Relaxed structures from a DFT study of these cases:
- Ge in place of one Si atom in the top plane of the Co/Si-terminated CoSi2(110) surface
- Ge in place of one Si atom 1.9 Å below the Co/Si-terminated CoSi2(110) surface
- Ge in place of one Si atom 3.8 Å below the Co/Si-terminated CoSi2(110) surface

They can include metastable forms, forms that only their symmetry keeps from distorting, and reference structures, such as a clean host or a free molecule. Many lattices were held, and may come from another functional. Learned potentials proposed many of the starting structures, and made any amorphous part.

A slab (24 Co, 1 Ge and 47 Si atoms), relaxed in rev-vdW-DF2 with the first 24 atoms held:
72
Lattice="9.2596 0 0 -3.0865 8.73 0 0 0 23" pbc="T T F"
Si 0.772 1.091 5.5
Co 3.086 1.091 5.5
Si 5.401 1.091 5.5
Co 0 3.274 5.5
Si 2.315 3.274 5.5
Si 6.945 3.274 5.5
Si -0.772 5.456 5.5
Si 3.858 5.456 5.5
Co 6.173 5.456 5.5
Si 0.772 7.639 5.5
Co 3.086 7.639 5.5
Si 5.402 7.639 5.5
Co 0 0 7.39
Si 2.315 0 7.39
Si 6.945 0 7.39
Si -0.772 2.183 7.39
Si 3.858 2.183 7.39
Co 6.173 2.183 7.39
Si 0.772 4.365 7.39
Co 3.087 4.365 7.39
Si 5.401 4.365 7.39
Si -2.315 6.548 7.39
Co 0 6.548 7.39
Si 2.315 6.548 7.39
Si 0.769 1.089 9.287
Co 3.085 1.091 9.288
Si 5.4 1.093 9.285
Co 0 3.274 9.285
Si 2.315 3.276 9.287
Si 6.944 3.271 9.287
Si -0.769 5.457 9.287
Si 3.858 5.454 9.286
Co 6.174 5.455 9.288
Si 0.77 7.637 9.286
Co 3.087 7.639 9.285
Si 5.404 7.638 9.285
Si 6.948 0.004 11.168
Si 3.855 2.188 11.177
Co 6.169 2.18 11.176
Si 8.484 2.176 11.17
Si 0.776 4.37 11.175
Co 3.089 4.366 11.178
Si 5.4 4.359 11.173
Si -2.307 6.546 11.177
Co 0.001 6.55 11.178
Si 2.312 6.542 11.165
Si -0.776 8.727 11.173
Co 6.173 8.725 11.176
Co 3.083 1.09 13.042
Co -0.006 3.265 13.014
Co 6.174 5.452 13.041
Co 3.085 7.635 13.033
Si 0.757 1.084 13.103
Si 5.404 1.095 13.092
Si 2.304 3.291 13.112
Si 6.943 3.257 13.102
Si 3.853 5.442 13.101
Si -0.751 5.451 13.112
Si 0.76 7.628 13.101
Si 5.405 7.642 13.092
Si 3.865 2.18 14.914
Si 8.481 2.173 14.923
Si 5.396 4.353 14.918
Si 2.31 6.54 14.902
Si 6.94 6.553 14.914
Si -0.78 8.72 14.918
Si 3.858 8.729 14.913
Co 6.165 2.171 14.968
Co 3.104 4.361 14.977
Co -0.009 6.562 14.977
Co 6.165 8.718 14.968
Ge 0.699 4.261 15.198

A slab (24 Co, 1 Ge and 47 Si atoms), relaxed in rev-vdW-DF2 with the first 24 atoms held:
72
Lattice="9.2596 0 0 -3.0865 8.73 0 0 0 23" pbc="T T F"
Si 0.772 1.091 5.5
Co 3.086 1.091 5.5
Si 5.401 1.091 5.5
Co 0 3.274 5.5
Si 2.315 3.274 5.5
Si 6.945 3.274 5.5
Si -0.772 5.456 5.5
Si 3.858 5.456 5.5
Co 6.173 5.456 5.5
Si 0.772 7.639 5.5
Co 3.086 7.639 5.5
Si 5.402 7.639 5.5
Co 0 0 7.39
Si 2.315 0 7.39
Si 6.945 0 7.39
Si -0.772 2.183 7.39
Si 3.858 2.183 7.39
Co 6.173 2.183 7.39
Si 0.772 4.365 7.39
Co 3.087 4.365 7.39
Si 5.401 4.365 7.39
Si -2.315 6.548 7.39
Co 0 6.548 7.39
Si 2.315 6.548 7.39
Si 0.769 1.087 9.287
Co 3.086 1.095 9.283
Si 5.403 1.095 9.289
Co 0.003 3.275 9.283
Si 2.318 3.279 9.288
Si 6.943 3.269 9.287
Si -0.768 5.459 9.288
Si 3.857 5.455 9.288
Co 6.175 5.453 9.288
Si 0.768 7.635 9.287
Co 3.083 7.639 9.288
Si 5.399 7.635 9.281
Si 3.861 2.189 11.17
Co 6.171 2.182 11.184
Si 8.473 2.186 11.155
Si 0.777 4.369 11.17
Co 3.091 4.371 11.18
Si 5.403 4.363 11.177
Co 0 6.545 11.184
Si 2.313 6.548 11.177
Si 6.946 6.542 11.178
Si -0.763 8.717 11.155
Si 3.853 8.729 11.178
Co 6.159 8.709 11.159
Co 3.12 1.088 13.029
Co -0.014 3.304 13.03
Ge 0.763 1.079 13.126
Si 5.414 1.102 13.111
Si 2.335 3.301 13.108
Si 6.939 3.258 13.113
Si 3.849 5.443 13.108
Si -0.765 5.471 13.111
Co 6.171 5.452 13.056
Si 0.76 7.628 13.113
Co 3.084 7.636 13.056
Si 5.395 7.629 13.12
Si 6.949 0.002 14.935
Si 3.845 2.16 14.948
Si 0.756 4.346 14.947
Si 5.389 4.35 14.926
Si 2.306 6.531 14.927
Si -2.313 6.552 14.934
Si 2.357 0.012 14.988
Si -0.774 2.225 14.987
Co 6.171 2.18 14.988
Co 3.083 4.359 14.984
Co -0.001 6.545 14.988
Co 6.158 8.708 15.037

A slab (24 Co, 1 Ge and 47 Si atoms), relaxed in rev-vdW-DF2 with the first 24 atoms held:
72
Lattice="9.2596 0 0 -3.0865 8.73 0 0 0 23" pbc="T T F"
Si 0.772 1.091 5.5
Co 3.086 1.091 5.5
Si 5.401 1.091 5.5
Co 0 3.274 5.5
Si 2.315 3.274 5.5
Si 6.945 3.274 5.5
Si -0.772 5.456 5.5
Si 3.858 5.456 5.5
Co 6.173 5.456 5.5
Si 0.772 7.639 5.5
Co 3.086 7.639 5.5
Si 5.402 7.639 5.5
Co 0 0 7.39
Si 2.315 0 7.39
Si 6.945 0 7.39
Si -0.772 2.183 7.39
Si 3.858 2.183 7.39
Co 6.173 2.183 7.39
Si 0.772 4.365 7.39
Co 3.087 4.365 7.39
Si 5.401 4.365 7.39
Si -2.315 6.548 7.39
Co 0 6.548 7.39
Si 2.315 6.548 7.39
Si 0.77 1.089 9.289
Co 3.087 1.093 9.285
Si 5.403 1.096 9.29
Co 0.001 3.271 9.288
Si 2.317 3.277 9.29
Si 6.943 3.266 9.292
Si -0.755 5.449 9.275
Co 6.161 5.44 9.275
Si 3.85 5.453 9.292
Si 0.769 7.637 9.289
Co 3.082 7.64 9.288
Si 5.388 7.653 9.275
Si 2.325 0.018 11.178
Si 6.94 0.005 11.177
Co 9.247 0.03 11.191
Si 3.858 2.185 11.179
Co 6.171 2.184 11.19
Si 8.483 2.188 11.178
Si 5.386 4.346 11.196
Si 0.775 4.365 11.177
Co 3.086 4.366 11.19
Co 0.029 6.547 11.192
Si 2.318 6.547 11.178
Ge 6.94 6.543 11.198
Co 3.085 1.094 13.043
Co -0.003 3.275 13.045
Co 3.084 7.64 13.045
Si 0.766 1.087 13.12
Si 5.404 1.099 13.116
Si 6.941 3.249 13.119
Si 2.317 3.282 13.116
Si 3.833 5.448 13.119
Co 6.157 5.438 13.125
Si -0.741 5.456 13.139
Si 0.765 7.635 13.12
Si 5.387 7.67 13.139
Si 5.355 4.304 14.92
Si -2.282 6.599 14.914
Si 2.33 6.557 14.95
Co 0.002 0.017 14.997
Si 2.331 0.028 14.966
Si -0.772 2.203 14.95
Si 3.839 2.16 14.964
Co 6.169 2.164 14.992
Si 0.751 4.354 14.958
Co 3.066 4.359 14.992
Co 0.011 6.558 14.998
Si 3.851 8.71 14.958
